Relaxed crystal structures

Ag3Ge (Pmmn), relaxed in r2SCAN:
{"group": "Pmmn", "origin": 1, "cell": {"a": 5.88, "b": 4.693, "c": 5.043}, "sites": [["Ge", "2a", 0, 0, 0.6761], ["Ag", "2b", 0, 0.5, 0.3391], ["Ag", "4f", 0.2506, 0, 0.166]]}

GeAs3 (R-3m), relaxed in r2SCAN:
{"group": "R-3m", "cell": {"a": 7.482, "c": 10.882}, "sites": [["Ge", "6c", 0, 0, 0.2691], ["As", "18h", 0.5025, 0.4975, 0.2773]]}

Al3Ge (Pmma), relaxed in r2SCAN:
{"group": "Pmma", "cell": {"a": 4.005, "b": 3.943, "c": 18.177}, "sites": [["Ge", "2e", 0.25, 0, 0.0395], ["Ge", "2f", 0.25, 0.5, 0.1265], ["Al", "2f", 0.25, 0.5, 0.7804], ["Al", "2e", 0.25, 0, 0.2298], ["Al", "2f", 0.25, 0.5, 0.3374], ["Al", "2e", 0.25, 0, 0.6667], ["Al", "2f", 0.25, 0.5, 0.5554], ["Al", "2e", 0.25, 0, 0.4458]]}

Al3Ge (Cmcm), no spin, relaxed in r2SCAN:
{"group": "Cmcm", "cell": {"a": 3.973, "b": 38.103, "c": 4.009}, "sites": [["Ge", "4c", 0, 0.019, 0.25], ["Ge", "4c", 0, 0.5565, 0.25], ["Al", "4c", 0, 0.4044, 0.25], ["Al", "4c", 0, 0.8551, 0.25], ["Al", "4c", 0, 0.6453, 0.25], ["Al", "4c", 0, 0.1966, 0.25], ["Al", "4c", 0, 0.3015, 0.25], ["Al", "4c", 0, 0.7498, 0.25]]}

Al3Ge (Cmcm), relaxed in r2SCAN:
{"group": "Cmcm", "cell": {"a": 4.02, "b": 89.2, "c": 3.984}, "sites": [["Ge", "4c", 0, 0.0081, 0.25], ["Ge", "4c", 0, 0.524, 0.25], ["Ge", "4c", 0, 0.4599, 0.25], ["Ge", "4c", 0, 0.9438, 0.25], ["Ge", "4c", 0, 0.0739, 0.25], ["Al", "4c", 0, 0.5928, 0.25], ["Al", "4c", 0, 0.905, 0.25], ["Al", "4c", 0, 0.1168, 0.25], ["Al", "4c", 0, 0.3841, 0.25], ["Al", "4c", 0, 0.6386, 0.25], ["Al", "4c", 0, 0.8614, 0.25], ["Al", "4c", 0, 0.1609, 0.25], ["Al", "4c", 0, 0.3392, 0.25], ["Al", "4c", 0, 0.6832, 0.25], ["Al", "4c", 0, 0.8169, 0.25], ["Al", "4c", 0, 0.2055, 0.25], ["Al", "4c", 0, 0.2946, 0.25], ["Al", "4c", 0, 0.7277, 0.25], ["Al", "4c", 0, 0.7723, 0.25], ["Al", "4c", 0, 0.25, 0.25]]}

Ag3Ge (Pmma), no spin, relaxed in r2SCAN:
{"group": "Pmma", "cell": {"a": 4.025, "b": 4.065, "c": 18.554}, "sites": [["Ge", "2e", 0.25, 0, 0.0391], ["Ge", "2f", 0.25, 0.5, 0.1167], ["Ag", "2f", 0.25, 0.5, 0.7906], ["Ag", "2e", 0.25, 0, 0.2208], ["Ag", "2f", 0.25, 0.5, 0.3296], ["Ag", "2e", 0.25, 0, 0.6695], ["Ag", "2f", 0.25, 0.5, 0.5565], ["Ag", "2e", 0.25, 0, 0.4434]]}

Al3Ge (P2/c), no spin, relaxed in r2SCAN:
{"group": "P2/c", "cell": {"a": 4.028, "b": 18.354, "c": 3.989, "beta": 89.43}, "sites": [["Ge", "2e", 0, 0.0403, 0.25], ["Ge", "2f", 0.5, 0.1187, 0.25], ["Al", "4g", 0.7537, 0.2332, 0.9882], ["Al", "4g", 0.2543, 0.3387, 0.0048], ["Al", "4g", 0.7486, 0.4461, -0.0012]]}

Cu3Ge (I4/mmm), relaxed in PBEsol:
{"group": "I4/mmm", "cell": {"a": 3.661, "c": 7.293}, "sites": [["Ge", "2a", 0, 0, 0], ["Cu", "2b", 0, 0, 0.5], ["Cu", "4d", 0, 0.5, 0.25]]}

Be3Ge (P-3), no spin, relaxed in r2SCAN:
{"group": "P-3", "cell": {"a": 3.896, "c": 14.119}, "sites": [["Ge", "2c", 0, 0, 0.088], ["Ge", "2d", "1/3", "2/3", 0.1587], ["Be", "6g", 0.3351, -0.0002, 0.3086], ["Be", "6g", 0.6651, -0.0012, 0.4365]]}

Al3Ge (Pmma), no spin, relaxed in r2SCAN:
{"group": "Pmma", "cell": {"a": 3.989, "b": 3.974, "c": 35.753}, "sites": [["Ge", "2e", 0.25, 0, 0.0199], ["Ge", "2f", 0.25, 0.5, 0.06], ["Ge", "2f", 0.25, 0.5, 0.8999], ["Ge", "2e", 0.25, 0, 0.856], ["Al", "2e", 0.25, 0, 0.1912], ["Al", "2f", 0.25, 0.5, 0.8035], ["Al", "2e", 0.25, 0, 0.7492], ["Al", "2f", 0.25, 0.5, 0.2487], ["Al", "2e", 0.25, 0, 0.3052], ["Al", "2f", 0.25, 0.5, 0.6946], ["Al", "2e", 0.25, 0, 0.639], ["Al", "2f", 0.25, 0.5, 0.3606], ["Al", "2e", 0.25, 0, 0.4165], ["Al", "2f", 0.25, 0.5, 0.5834], ["Al", "2e", 0.25, 0, 0.5277], ["Al", "2f", 0.25, 0.5, 0.4722]]}
